Relaxed structures: Ge/Al0.5Ga0.5As0.5P0.5 on GaAs(110)

Each layer is strained to the substrate's lattice, and an alloy is one quasirandom cell.

A superlattice of the two layers (Al16As16Ga16Ge64P16), relaxed in r2SCAN:
128
Lattice="7.9917 0 0 0 11.302 0 0 0 31.5482" pbc="T T T"
Ge 0.002 0.013 1.036
Ge 3.992 0.043 0.99
Ge 2.007 4.281 0.953
Ge 5.985 4.27 0.953
Ge 4 5.706 0.997
Ge 7.988 5.69 0.998
Ge 2.002 9.907 0.971
Ge 5.988 9.905 0.963
Ge 3.999 1.51 2.968
Ge 7.988 1.507 2.985
Ge 1.998 2.924 2.988
Ge 5.993 2.935 2.999
Ge 0 7.161 2.97
Ge 3.996 7.164 2.976
Ge 2.001 8.578 3.015
Ge 5.991 8.581 3.011
Ge 0 0.095 4.988
Ge 3.996 0.092 4.975
Ge 1.997 4.323 4.995
Ge 5.994 4.323 5.006
Ge 0 5.739 4.972
Ge 3.996 5.736 4.974
Ge 1.997 9.981 5.011
Ge 5.995 9.98 5.008
Ge 0 1.504 6.988
Ge 3.996 1.503 6.979
Ge 1.998 2.917 7
Ge 5.993 2.917 7.007
Ge 3.995 7.149 6.978
Ge 0.001 7.15 6.976
Ge 1.998 8.565 7.005
Ge 5.993 8.564 6.999
Ge 0 0.088 8.983
Ge 3.996 0.089 8.978
Ge 1.999 4.328 9.003
Ge 5.993 4.329 9.007
Ge 0 5.742 8.978
Ge 3.995 5.743 8.984
Ge 1.998 9.976 9.005
Ge 5.994 9.977 8.995
Ge -0.001 1.502 10.977
Ge 3.997 1.501 10.976
Ge 1.998 2.913 11.006
Ge 5.994 2.917 11.01
Ge 3.997 7.154 10.984
Ge 7.991 7.153 10.974
Ge 1.997 8.568 11.011
Ge 5.994 8.571 10.996
Ge 0 0.116 12.983
Ge 3.996 0.104 12.978
Ge 1.998 4.339 13.005
Ge 5.994 4.336 13.014
Ge 0.003 5.756 12.975
Ge 3.993 5.754 12.987
Ge 1.994 9.993 13.012
Ge 5.998 9.99 12.995
Ge 5.993 8.482 14.926
Ge 0.01 1.44 15.038
Ge 3.987 1.451 15.017
Ge 1.996 2.88 14.985
Ge 5.997 2.863 14.99
Ge 0.005 7.077 15.024
Ge 3.992 7.078 15.037
Ge 2 8.511 14.973
Al 0.003 5.528 16.946
Ga 3.941 11.236 16.924
P 2.004 4.196 16.975
P 5.988 4.195 16.96
Al 3.993 5.56 16.99
P 2.013 9.815 16.955
As 5.981 9.829 16.972
Al 0.055 11.196 16.955
As 0.017 1.363 18.907
As 3.98 1.359 18.922
Al 2.002 2.811 18.923
Al 5.991 2.761 18.859
As 0.015 6.965 18.928
P 3.979 6.953 18.924
Al 5.941 8.313 18.9
Ga 2.051 8.369 18.85
As 5.976 9.793 20.85
P 2.011 4.19 20.871
As 5.98 4.191 20.856
Al 0.051 5.562 20.927
Ga 3.943 5.604 20.882
As 2.014 9.794 20.854
Ga 0.002 11.207 20.866
Ga 3.993 11.255 20.921
As 0.012 1.364 22.824
P 3.984 1.362 22.828
Al 5.943 2.74 22.835
Ga 2.05 2.776 22.796
P 0.014 6.972 22.828
P 3.983 6.971 22.826
Ga 2.003 8.34 22.834
Ga 5.991 8.302 22.794
P 2.011 4.193 24.717
P 5.98 4.196 24.71
Al 0.005 5.521 24.705
Al 3.991 5.559 24.741
P 2.013 9.791 24.713
As 5.981 9.798 24.728
Al 0.054 11.162 24.746
Ga 3.943 11.207 24.703
Al 5.992 2.782 26.615
Ga 2.052 8.38 26.62
As 0.017 1.368 26.674
As 3.981 1.368 26.68
Al 2.002 2.829 26.669
As 0.015 6.971 26.687
P 3.981 6.965 26.671
Al 5.941 8.33 26.677
P 2.012 4.192 28.617
As 5.98 4.197 28.607
Ga 3.945 5.604 28.637
As 2.014 9.784 28.617
As 5.976 9.788 28.63
Ga 0.003 11.187 28.628
Al 0.05 5.556 28.692
Ga 3.991 11.238 28.678
As 0.011 1.387 30.556
P 3.981 1.371 30.57
Al 5.936 2.745 30.572
Ga 2.054 2.804 30.559
P 0.007 7.005 30.582
P 3.988 7.011 30.567
Ga 1.998 8.37 30.624
Ga 5.993 8.36 30.622
